Relaxed structures from a DFT study of the etch step (*Ge)(*Si)SiF2 + HF(g) → (*Si)SiF3 + *GeH (HF breaking the Si-Ge back bond; once the site has reacted with 1 HF) on Si0.5Ge0.5(100)-(2×1), with one H on each dimer atom

They can include metastable forms and reference structures, such as a clean host or a free molecule. Learned potentials proposed many of the starting structures, and made any amorphous part.

A slab (FGe28H23Si28), relaxed in r2SCAN+rVV10 with the first 32 atoms held:
80
Lattice="11.0667 0 0 0 11.0667 0 0 0 22.5" pbc="T T F"
H 3.598 0.842 6.015
H 9.121 0.841 6.005
H 4.704 1.916 6.021
H 10.257 1.954 6.036
H 0.807 3.582 6.037
H 6.372 3.599 6.016
H 1.93 4.685 6.029
H 7.483 4.721 6.046
H 9.133 6.326 6.044
H 3.584 6.371 6
H 4.724 7.489 6.036
H 10.237 7.505 6.044
H 0.831 9.102 6.049
H 6.342 9.119 6.042
H 1.928 10.234 6.016
H 7.467 10.225 6.018
Ge 2.767 0 6.959
Ge 8.3 0 6.959
Si 0 2.767 6.959
Ge 5.533 2.767 6.959
Ge 2.767 5.533 6.959
Si 8.3 5.533 6.959
Si 0 8.3 6.959
Si 5.533 8.3 6.959
Si 1.383 1.383 8.343
Ge 6.917 1.383 8.343
Si 4.15 4.15 8.343
Ge 9.683 4.15 8.343
Si 1.383 6.917 8.343
Si 6.917 6.917 8.343
Ge 4.15 9.683 8.343
Ge 9.683 9.683 8.343
Si 2.725 2.807 9.674
Si 0.048 5.513 9.702
Ge 5.534 5.533 9.721
Ge 2.754 8.278 9.741
Si 8.257 8.303 9.688
Si 5.548 11.05 9.715
Ge 11.065 0.045 9.76
Ge 8.334 2.739 9.787
Ge 4.119 1.389 10.989
Ge 9.663 6.899 10.987
Si 1.366 4.127 11.132
Si 6.935 4.163 11.058
Si 1.396 9.701 11.055
Si 9.716 1.396 11.231
Ge 4.163 6.919 11.221
Ge 6.906 9.668 11.166
Ge 5.542 2.778 12.37
Si 8.281 5.538 12.359
Ge 11.054 8.323 12.361
Si 2.77 11.056 12.355
Si 0.04 2.762 12.58
Ge 2.726 5.491 12.611
Si 5.537 8.309 12.637
Ge 8.342 11.054 12.636
Si 1.46 1.283 13.822
Si 6.993 6.848 13.84
Si 4.081 9.775 13.838
Ge 6.832 1.431 13.935
Ge 9.637 4.233 13.853
Ge 1.286 6.985 13.924
Si 9.783 9.603 13.911
Ge 4.216 4.076 13.951
Si 4.996 0.454 15.113
Ge 3.258 2.172 15.147
Si 6.074 5.068 15.09
Si 10.527 6.047 15.135
Ge 8.804 7.779 15.125
Ge 2.267 8.872 15.124
Si 0.511 10.587 15.071
Ge 7.786 3.313 15.158
H 5.347 0.04 16.502
H 10.868 5.651 16.532
H 0.166 11 16.464
H 2.831 2.517 16.581
H 8.18 2.989 16.608
F 5.705 5.517 16.594
H 8.376 8.152 16.551
H 2.665 8.53 16.567

A slab (F2Ge28H24Si28), relaxed in r2SCAN+rVV10 with the first 32 atoms held:
82
Lattice="11.0667 0 0 0 11.0667 0 0 0 22.5" pbc="T T F"
H 3.598 0.842 6.015
H 9.121 0.841 6.005
H 4.704 1.916 6.021
H 10.257 1.954 6.036
H 0.807 3.582 6.037
H 6.372 3.599 6.016
H 1.93 4.685 6.029
H 7.483 4.721 6.046
H 9.133 6.326 6.044
H 3.584 6.371 6
H 4.724 7.489 6.036
H 10.237 7.505 6.044
H 0.831 9.102 6.049
H 6.342 9.119 6.042
H 1.928 10.234 6.016
H 7.467 10.225 6.018
Ge 2.767 0 6.959
Ge 8.3 0 6.959
Si 0 2.767 6.959
Ge 5.533 2.767 6.959
Ge 2.767 5.533 6.959
Si 8.3 5.533 6.959
Si 0 8.3 6.959
Si 5.533 8.3 6.959
Si 1.383 1.383 8.343
Ge 6.917 1.383 8.343
Si 4.15 4.15 8.343
Ge 9.683 4.15 8.343
Si 1.383 6.917 8.343
Si 6.917 6.917 8.343
Ge 4.15 9.683 8.343
Ge 9.683 9.683 8.343
Si 2.744 2.8 9.676
Si 0.036 5.517 9.703
Ge 5.528 5.539 9.722
Ge 2.751 8.281 9.74
Si 8.266 8.282 9.688
Si 5.543 11.064 9.712
Ge 11.063 0.047 9.759
Ge 8.336 2.737 9.789
Ge 4.148 1.409 11.03
Ge 9.645 6.873 11.031
Si 1.369 4.127 11.094
Si 6.933 4.167 11.055
Si 1.395 9.705 11.054
Ge 6.905 9.666 11.119
Si 9.716 1.396 11.234
Ge 4.156 6.923 11.223
Ge 5.585 2.815 12.431
Si 8.243 5.498 12.419
Ge 11.051 8.323 12.362
Si 2.771 11.064 12.357
Si 0.062 2.78 12.549
Ge 2.697 5.486 12.586
Si 5.537 8.346 12.603
Ge 8.321 11.026 12.598
Si 1.455 1.294 13.813
Si 6.98 6.906 13.829
Si 4.076 9.781 13.836
Ge 6.858 1.393 13.943
Ge 4.173 4.085 13.947
Ge 9.667 4.206 13.867
Ge 1.284 6.989 13.925
Si 9.775 9.612 13.899
Si 4.994 0.453 15.117
Si 10.526 6.049 15.139
Ge 8.808 7.793 15.128
Ge 2.258 8.882 15.118
Si 0.508 10.592 15.053
Ge 3.249 2.169 15.155
Si 5.488 5.664 15.151
Ge 8.472 2.622 15.277
H 9.526 1.583 15.693
F 4.473 6.712 15.82
F 6.222 4.992 16.401
H 5.336 0.038 16.509
H 10.865 5.666 16.54
H 0.177 10.989 16.453
H 2.821 2.516 16.588
H 7.92 3.242 16.555
H 8.379 8.166 16.554
H 2.627 8.572 16.573

A slab (F2Ge28H24Si28), relaxed in r2SCAN+rVV10 with the first 32 atoms held:
82
Lattice="11.0667 0 0 0 11.0667 0 0 0 25" pbc="T T F"
H 3.598 0.842 6.015
H 9.121 0.841 6.005
H 4.704 1.916 6.021
H 10.257 1.954 6.036
H 0.807 3.582 6.037
H 6.372 3.599 6.016
H 1.93 4.685 6.029
H 7.483 4.721 6.046
H 9.133 6.326 6.044
H 3.584 6.371 6
H 4.724 7.489 6.036
H 10.237 7.505 6.044
H 0.831 9.102 6.049
H 6.342 9.119 6.042
H 1.928 10.234 6.016
H 7.467 10.225 6.018
Ge 2.767 0 6.959
Ge 8.3 0 6.959
Si 0 2.767 6.959
Ge 5.533 2.767 6.959
Ge 2.767 5.533 6.959
Si 8.3 5.533 6.959
Si 0 8.3 6.959
Si 5.533 8.3 6.959
Si 1.383 1.383 8.343
Ge 6.917 1.383 8.343
Si 4.15 4.15 8.343
Ge 9.683 4.15 8.343
Si 1.383 6.917 8.343
Si 6.917 6.917 8.343
Ge 4.15 9.683 8.343
Ge 9.683 9.683 8.343
Si 2.745 2.8 9.676
Si 0.035 5.517 9.702
Ge 5.528 5.539 9.722
Ge 2.751 8.281 9.74
Si 8.266 8.282 9.688
Si 5.543 11.064 9.712
Ge 11.063 0.047 9.76
Ge 8.336 2.738 9.789
Ge 4.148 1.409 11.03
Ge 9.645 6.873 11.031
Si 1.369 4.127 11.094
Si 6.933 4.167 11.055
Si 1.395 9.705 11.055
Ge 6.906 9.666 11.119
Si 9.716 1.396 11.234
Ge 4.156 6.923 11.223
Ge 5.584 2.815 12.431
Si 8.243 5.498 12.419
Ge 11.051 8.323 12.362
Si 2.771 11.064 12.357
Si 0.062 2.78 12.549
Ge 2.697 5.486 12.586
Si 5.537 8.347 12.602
Ge 8.321 11.026 12.598
Si 1.455 1.294 13.814
Si 6.98 6.907 13.829
Si 4.076 9.781 13.836
Ge 6.858 1.394 13.944
Ge 4.172 4.085 13.947
Ge 9.667 4.206 13.867
Ge 1.283 6.988 13.925
Si 9.776 9.612 13.899
Si 4.994 0.453 15.118
Si 10.526 6.05 15.139
Ge 8.807 7.793 15.128
Ge 2.259 8.881 15.118
Si 0.508 10.592 15.054
Ge 3.249 2.169 15.155
Si 5.491 5.661 15.15
Ge 8.476 2.618 15.276
H 9.532 1.576 15.677
F 4.48 6.705 15.83
F 6.232 4.982 16.392
H 5.335 0.039 16.509
H 10.864 5.666 16.54
H 0.178 10.988 16.453
H 2.822 2.515 16.588
H 7.934 3.228 16.563
H 8.378 8.166 16.554
H 2.629 8.571 16.573

A slab (F3Ge28H25Si28), relaxed in r2SCAN+rVV10 with the first 32 atoms held:
84
Lattice="11.0667 0 0 0 11.0667 0 0 0 25" pbc="T T F"
H 3.598 0.842 6.015
H 9.121 0.841 6.005
H 4.704 1.916 6.021
H 10.257 1.954 6.036
H 0.807 3.582 6.037
H 6.372 3.599 6.016
H 1.93 4.685 6.029
H 7.483 4.721 6.046
H 9.133 6.326 6.044
H 3.584 6.371 6
H 4.724 7.489 6.036
H 10.237 7.505 6.044
H 0.831 9.102 6.049
H 6.342 9.119 6.042
H 1.928 10.234 6.016
H 7.467 10.225 6.018
Ge 2.767 0 6.959
Ge 8.3 0 6.959
Si 0 2.767 6.959
Ge 5.533 2.767 6.959
Ge 2.767 5.533 6.959
Si 8.3 5.533 6.959
Si 0 8.3 6.959
Si 5.533 8.3 6.959
Si 1.383 1.383 8.343
Ge 6.917 1.383 8.343
Si 4.15 4.15 8.343
Ge 9.683 4.15 8.343
Si 1.383 6.917 8.343
Si 6.917 6.917 8.343
Ge 4.15 9.683 8.343
Ge 9.683 9.683 8.343
Si 2.744 2.801 9.677
Si 0.036 5.518 9.702
Ge 5.527 5.538 9.722
Ge 2.751 8.28 9.74
Si 8.267 8.282 9.688
Si 5.542 11.065 9.713
Ge 11.065 0.046 9.76
Ge 8.335 2.737 9.787
Ge 4.149 1.412 11.032
Ge 9.649 6.875 11.029
Si 1.369 4.129 11.095
Si 6.934 4.167 11.052
Si 1.394 9.701 11.055
Ge 6.904 9.665 11.118
Si 9.716 1.396 11.231
Ge 4.152 6.92 11.224
Ge 5.583 2.823 12.434
Si 8.25 5.497 12.412
Ge 11.056 8.318 12.369
Si 2.773 11.06 12.355
Si 0.058 2.784 12.548
Ge 2.688 5.49 12.593
Si 5.538 8.341 12.6
Ge 8.324 11.026 12.594
Si 1.445 1.286 13.805
Si 6.987 6.901 13.819
Si 4.072 9.77 13.835
Ge 6.864 1.396 13.937
Ge 9.668 4.211 13.869
Ge 1.279 6.985 13.944
Si 9.774 9.612 13.897
Ge 4.176 4.103 13.954
Si 5.011 0.435 15.109
Ge 3.267 2.148 15.113
Ge 8.801 7.796 15.123
Ge 2.257 8.879 15.13
Si 0.505 10.589 15.056
Si 5.479 5.699 15.157
Si 10.516 6.053 15.153
Ge 8.458 2.639 15.279
H 9.504 1.609 15.734
F 4.506 6.817 15.76
F 6.167 5.041 16.438
H 5.335 0.041 16.51
H 7.877 3.28 16.534
H 8.36 8.174 16.544
H 0.172 10.999 16.451
H 2.836 2.459 16.575
H 10.816 5.675 16.56
H 2.627 8.58 16.585
F 2.43 5.067 16.709
H 2.55 4.143 16.75

A slab (F3Ge28H25Si28), relaxed in r2SCAN+rVV10 with the first 32 atoms held:
84
Lattice="11.0667 0 0 0 11.0667 0 0 0 25" pbc="T T F"
H 3.598 0.842 6.015
H 9.121 0.841 6.005
H 4.704 1.916 6.021
H 10.257 1.954 6.036
H 0.807 3.582 6.037
H 6.372 3.599 6.016
H 1.93 4.685 6.029
H 7.483 4.721 6.046
H 9.133 6.326 6.044
H 3.584 6.371 6
H 4.724 7.489 6.036
H 10.237 7.505 6.044
H 0.831 9.102 6.049
H 6.342 9.119 6.042
H 1.928 10.234 6.016
H 7.467 10.225 6.018
Ge 2.767 0 6.959
Ge 8.3 0 6.959
Si 0 2.767 6.959
Ge 5.533 2.767 6.959
Ge 2.767 5.533 6.959
Si 8.3 5.533 6.959
Si 0 8.3 6.959
Si 5.533 8.3 6.959
Si 1.383 1.383 8.343
Ge 6.917 1.383 8.343
Si 4.15 4.15 8.343
Ge 9.683 4.15 8.343
Si 1.383 6.917 8.343
Si 6.917 6.917 8.343
Ge 4.15 9.683 8.343
Ge 9.683 9.683 8.343
Si 2.734 2.807 9.673
Si 0.022 5.522 9.723
Ge 5.533 5.537 9.723
Ge 2.762 8.276 9.739
Si 8.265 8.281 9.693
Si 5.547 11.051 9.692
Ge 11.064 0.048 9.757
Ge 8.338 2.747 9.79
Ge 4.125 1.369 10.98
Si 1.394 9.694 11.041
Si 1.382 4.146 11.115
Si 6.92 4.157 11.066
Ge 9.603 6.861 11.069
Ge 6.916 9.683 11.113
Si 9.724 1.408 11.228
Ge 4.18 6.931 11.229
Si 2.757 11.059 12.345
Ge 5.571 2.733 12.358
Ge 11.064 8.309 12.35
Si 8.186 5.482 12.492
Si 0.06 2.792 12.555
Ge 2.737 5.503 12.609
Si 5.548 8.382 12.603
Ge 8.34 11.038 12.594
Si 1.464 1.308 13.805
Si 4.069 9.796 13.831
Ge 6.853 1.384 13.924
Ge 4.178 3.979 13.861
Ge 9.662 4.205 13.889
Ge 1.305 6.998 13.928
Si 6.99 7.003 13.895
Si 9.828 9.647 13.868
H 5.263 4.693 14.687
Si 0.52 10.628 15.047
Si 5.001 0.446 15.121
Ge 3.257 2.152 15.149
Si 10.548 6.06 15.132
Ge 8.894 7.855 15.108
Ge 2.254 8.905 15.123
Ge 8.304 2.762 15.295
F 4.133 6.504 15.731
Si 5.704 6.738 15.823
H 9.232 1.832 16.089
H 7.508 3.6 16.295
H 0.155 11.031 16.436
H 5.348 0.028 16.508
H 10.877 5.69 16.539
F 5.778 8.179 16.495
H 8.497 8.221 16.542
H 2.828 2.546 16.567
H 2.627 8.607 16.578
F 6.249 5.728 16.912

A slab (F3Ge28H25Si28), relaxed in r2SCAN+rVV10 with the first 32 atoms held:
84
Lattice="11.0667 0 0 0 11.0667 0 0 0 25" pbc="T T F"
H 3.598 0.842 6.015
H 9.121 0.841 6.006
H 4.704 1.916 6.021
H 10.257 1.954 6.036
H 0.807 3.582 6.037
H 6.372 3.599 6.017
H 1.93 4.685 6.029
H 7.483 4.721 6.046
H 9.133 6.326 6.044
H 3.584 6.371 6
H 4.724 7.488 6.036
H 10.237 7.505 6.044
H 0.831 9.102 6.049
H 6.342 9.119 6.042
H 1.928 10.234 6.017
H 7.467 10.225 6.018
Ge 2.767 0 6.959
Ge 8.3 0 6.959
Si 0 2.767 6.959
Ge 5.533 2.767 6.959
Ge 2.767 5.533 6.959
Si 8.3 5.533 6.959
Si 0 8.3 6.959
Si 5.533 8.3 6.959
Si 1.383 1.383 8.343
Ge 6.917 1.383 8.343
Si 4.15 4.15 8.343
Ge 9.683 4.15 8.343
Si 1.383 6.917 8.343
Si 6.917 6.917 8.343
Ge 4.15 9.683 8.343
Ge 9.683 9.683 8.343
Si 2.734 2.806 9.673
Si 0.022 5.522 9.723
Ge 5.533 5.537 9.723
Ge 2.761 8.275 9.739
Si 8.265 8.281 9.694
Si 5.547 11.051 9.692
Ge 11.063 0.048 9.757
Ge 8.337 2.747 9.79
Ge 4.125 1.369 10.98
Si 1.393 9.693 11.041
Si 1.382 4.146 11.114
Si 6.92 4.157 11.066
Ge 9.602 6.861 11.07
Ge 6.916 9.683 11.114
Si 9.723 1.408 11.229
Ge 4.18 6.931 11.229
Si 2.757 11.059 12.345
Ge 5.571 2.732 12.357
Ge 11.063 8.309 12.351
Si 8.185 5.482 12.493
Si 0.06 2.793 12.555
Ge 2.737 5.503 12.609
Si 5.547 8.382 12.603
Ge 8.34 11.038 12.594
Si 1.463 1.309 13.804
Si 4.069 9.796 13.831
Ge 6.852 1.384 13.925
Ge 4.178 3.979 13.861
Ge 9.662 4.205 13.89
Ge 1.304 6.998 13.929
Si 6.989 7.003 13.896
Si 9.827 9.647 13.869
H 5.263 4.692 14.686
Si 0.52 10.628 15.047
Si 5 0.446 15.121
Ge 3.256 2.152 15.148
Si 10.547 6.06 15.133
Ge 8.893 7.855 15.108
Ge 2.254 8.905 15.123
Ge 8.309 2.756 15.297
F 4.133 6.502 15.732
Si 5.705 6.735 15.823
H 9.244 1.819 16.074
H 7.522 3.586 16.311
H 0.155 11.031 16.437
H 5.346 0.029 16.508
H 10.876 5.691 16.54
F 5.78 8.174 16.501
H 8.496 8.221 16.542
H 2.827 2.547 16.567
H 2.628 8.607 16.578
F 6.25 5.721 16.908
